Relaxed crystal structures

CsAuAsSe3 (C2/m), relaxed in r2SCAN+rVV10:
{"group": "C2/m", "cell": {"a": 12.769, "b": 7.513, "c": 8.452, "beta": 114.8}, "sites": [["Cs", "4i", 0.2062, 0, 0.7416], ["Au", "4g", 0, 0.2342, 0], ["As", "4i", 0.468, 0, 0.3387], ["Se", "4i", 0.2733, 0, 0.2044], ["Se", "8j", 0.0646, 0.2411, 0.3119]]}

Cs2Pd3Se4 (Fmmm), relaxed in r2SCAN+rVV10:
{"group": "Fmmm", "cell": {"a": 6.491, "b": 11.102, "c": 14.102}, "sites": [["Cs", "8i", 0, 0, 0.1542], ["Pd", "4b", 0, 0, 0.5], ["Pd", "8e", 0.25, 0.25, 0], ["Se", "16m", 0, 0.3323, 0.1151]]}

CsPt2IrSe6 (P-31m), relaxed in r2SCAN+rVV10:
{"group": "P-31m", "cell": {"a": 6.44, "c": 8.396}, "sites": [["Cs", "1b", 0, 0, 0.5], ["Ir", "1a", 0, 0, 0], ["Pt", "2c", "1/3", "2/3", 0], ["Se", "6k", 0.3334, 0, 0.1539]]}

CsAu3Se2 (P-3m1), relaxed in r2SCAN+rVV10:
{"group": "P-3m1", "cell": {"a": 6.284, "c": 5.142}, "sites": [["Cs", "1b", 0, 0, 0.5], ["Au", "3e", 0.5, 0, 0], ["Se", "2d", "1/3", "2/3", 0.3205]]}

CsPdPtSe3 (C2/m), relaxed in r2SCAN+rVV10:
{"group": "C2/m", "cell": {"a": 12.752, "b": 7.352, "c": 8.248, "beta": 120.73}, "sites": [["Cs", "4i", 0.801, 0, 0.4014], ["Pt", "2a", 0, 0, 0], ["Pt", "2b", 0, 0.5, 0], ["Pd", "4e", 0.25, 0.25, 0], ["Se", "4i", 0.2301, 0, 0.1808], ["Se", "8j", 0.9745, 0.2563, 0.1794]]}

CsTlSe2 (I4/mcm), relaxed in r2SCAN+rVV10:
{"group": "I4/mcm", "cell": {"a": 8.559, "c": 7.296}, "sites": [["Cs", "4a", 0, 0, 0.25], ["Tl", "4b", 0, 0.5, 0.25], ["Se", "8h", 0.1642, 0.6642, 0]]}

CsCu3Se3 (Pm-3n), relaxed in r2SCAN+rVV10:
{"group": "Pm-3n", "cell": {"a": 6.788}, "sites": [["Cs", "2a", 0, 0, 0], ["Cu", "6c", 0.25, 0, 0.5], ["Se", "6d", 0.25, 0.5, 0]]}

CsCuHg2Se3 (Ama2), relaxed in r2SCAN+rVV10:
{"group": "Ama2", "cell": {"a": 7.316, "b": 10.374, "c": 10.469}, "sites": [["Cs", "4b", 0.25, 0.2575, 0], ["Cu", "4b", 0.25, 0.1169, 0.6302], ["Hg", "4b", 0.25, 0.3763, 0.3741], ["Hg", "4a", 0, 0, 0.2492], ["Se", "4a", 0, 0, 0.7322], ["Se", "4b", 0.25, 0.1174, 0.399], ["Se", "4b", 0.25, 0.3528, 0.6333]]}

CsRh3Se5 (C2/m), relaxed in r2SCAN+rVV10:
{"group": "C2/m", "cell": {"a": 19.897, "b": 3.733, "c": 12.816, "beta": 122.61}, "sites": [["Cs", "4i", 0.7536, 0, 0.6604], ["Rh", "2a", 0, 0, 0], ["Rh", "2c", 0, 0, 0.5], ["Rh", "4i", 0.4868, 0, 0.7339], ["Rh", "4i", 0.6617, 0, 0.8867], ["Se", "4i", 0.0731, 0, 0.8919], ["Se", "4i", 0.5726, 0, 0.6471], ["Se", "4i", 0.0856, 0, 0.4089], ["Se", "4i", 0.5782, 0, 0.1456], ["Se", "4i", 0.244, 0, 0.8896]]}
